Relaxed surfaces of Pd2AuHg (Fm-3m)

Miller indices refer to the conventional cell with roughly a = 6.5 Å. A slab's termination, or an adsorbate's site, needn't be the most stable one. Unless it was free, the lattice is the bulk crystal's, which may come from another functional.

A (110) slab (7 Au, 7 Hg and 14 Pd atoms), relaxed in r2SCAN:
28
Lattice="4.5688 0 0 0 6.4612 0 0 0 27.9863" pbc="T T F"
Hg 0 3.231 7
Au 0 0 7.109
Pd 2.284 1.602 7.255
Pd 2.284 4.859 7.255
Pd 0 1.625 9.378
Pd 0 4.836 9.378
Hg 2.284 0 9.482
Au 2.284 3.231 9.459
Au 0 0 11.692
Pd 2.284 1.62 11.734
Hg 0 3.231 11.684
Pd 2.284 4.841 11.734
Hg 2.284 0 13.993
Pd 0 1.619 13.993
Au 2.284 3.231 13.993
Pd 0 4.842 13.993
Au 0 0 16.294
Pd 2.284 1.62 16.253
Hg 0 3.231 16.303
Pd 2.284 4.841 16.253
Hg 2.284 0 18.504
Au 2.284 3.231 18.527
Pd 0 1.625 18.608
Pd 0 4.836 18.608
Pd 2.284 1.602 20.731
Pd 2.284 4.859 20.731
Au 0 0 20.878
Hg 0 3.231 20.986

A (331) slab (14 Au, 14 Hg and 28 Pd atoms), relaxed in r2SCAN:
56
Lattice="9.1375 0 0 2.2844 9.9574 0 0 0 24.6561" pbc="T T F"
Hg 4.564 3.031 7.296
Pd 2.313 1.414 7.775
Pd 6.815 1.414 7.782
Au 6.846 9.857 7.933
Au 2.283 9.92 7.964
Hg 2.268 6.795 8.423
Pd 4.548 8.395 8.411
Pd 9.151 8.406 8.405
Hg 6.862 6.835 8.467
Pd 4.57 5.321 8.96
Pd 9.131 5.303 9.065
Au 2.293 3.753 9.173
Au 6.841 3.758 9.175
Pd 9.134 2.229 9.562
Pd 4.572 2.035 9.852
Hg 2.229 0.492 10.27
Hg 6.912 0.479 10.273
Pd 2.295 8.778 10.512
Pd 6.843 8.892 10.529
Au 4.587 7.284 10.918
Au 9.12 7.323 10.927
Pd 2.267 5.761 11.111
Pd 6.87 5.759 11.126
Hg 4.568 4.264 11.545
Hg 9.138 4.198 11.568
Pd 6.818 2.697 11.842
Pd 2.32 2.709 11.856
Au 9.141 1.086 12.216
Au 4.566 1.01 12.44
Pd 4.533 9.345 12.8
Pd 9.172 9.357 12.814
Hg 2.285 7.79 13.111
Hg 6.853 7.856 13.088
Pd 4.586 6.293 13.545
Pd 9.12 6.295 13.53
Au 6.87 4.731 13.729
Au 2.267 4.77 13.738
Pd 9.147 3.162 14.127
Pd 4.558 3.275 14.145
Hg 2.34 1.604 14.386
Hg 6.794 1.617 14.383
Pd 9.135 0.061 14.804
Pd 6.856 9.824 15.094
Au 4.56 8.3 15.483
Au 9.149 8.296 15.481
Pd 6.859 6.751 15.591
Pd 2.283 6.733 15.696
Pd 2.306 3.659 16.245
Hg 9.128 5.219 16.189
Hg 4.585 5.259 16.233
Pd 6.84 3.648 16.252
Au 4.571 2.134 16.692
Au 9.144 2.196 16.723
Pd 2.256 0.682 16.881
Pd 6.891 0.682 16.874
Hg 2.289 9.023 17.36

A (211) slab (8 Au, 8 Hg and 16 Pd atoms), relaxed in r2SCAN:
32
Lattice="4.5688 0 0 0 11.1911 0 0 0 23.5122" pbc="T T F"
Hg 0 5.528 7.246
Au 0 11.108 7.337
Pd 0 2.764 7.476
Pd 0 8.342 7.493
Hg 2.284 1.489 8.197
Au 2.284 7.11 8.297
Pd 2.284 4.315 8.405
Pd 2.284 9.888 8.359
Pd 0 1.048 9.886
Au 0 3.83 9.94
Pd 0 6.628 9.881
Hg 0 9.441 9.953
Pd 2.284 2.619 10.957
Hg 2.284 5.443 11.02
Pd 2.284 8.205 10.971
Au 2.284 11.051 11.009
Hg 0 2.018 12.493
Au 0 7.601 12.503
Pd 0 10.447 12.541
Pd 0 4.842 12.555
Pd 2.284 0.833 13.631
Au 2.284 3.631 13.573
Pd 2.284 6.413 13.626
Hg 2.284 9.211 13.559
Pd 0 3.146 15.107
Au 0 0.351 15.215
Pd 0 8.764 15.153
Hg 0 5.972 15.315
Pd 2.284 4.697 16.037
Pd 2.284 10.31 16.019
Au 2.284 7.544 16.175
Hg 2.284 1.932 16.266

A (111) slab (8 Au, 8 Hg and 16 Pd atoms), relaxed in r2SCAN:
32
Lattice="4.5688 0 0 0 7.9133 0 0 0 29.2015" pbc="T T F"
Hg 0 2.625 7.245
Pd 2.284 1.292 8.178
Pd 0 5.244 8.291
Au 2.284 3.929 8.889
Au 0 7.896 8.928
Pd 2.284 6.562 9.768
Pd 0 2.643 10.012
Hg 2.284 1.252 10.876
Hg 0 5.312 10.951
Pd 0 0.028 11.836
Pd 2.284 3.906 11.753
Au 2.284 6.56 12.661
Au 0 2.657 12.772
Pd 2.284 1.286 13.65
Pd 0 5.303 13.724
Hg 0 0.022 14.636
Hg 2.284 3.935 14.565
Pd 2.284 6.567 15.477
Pd 0 2.671 15.552
Au 2.284 1.299 16.43
Au 0 5.31 16.54
Pd 0 0.051 17.449
Pd 2.284 3.929 17.365
Hg 0 2.705 18.325
Hg 2.284 6.558 18.251
Pd 2.284 1.313 19.19
Pd 0 5.308 19.433
Au 0 0.028 20.312
Au 2.284 3.974 20.274
Pd 2.284 6.626 20.91
Pd 0 2.665 21.023
Hg 2.284 1.332 21.956
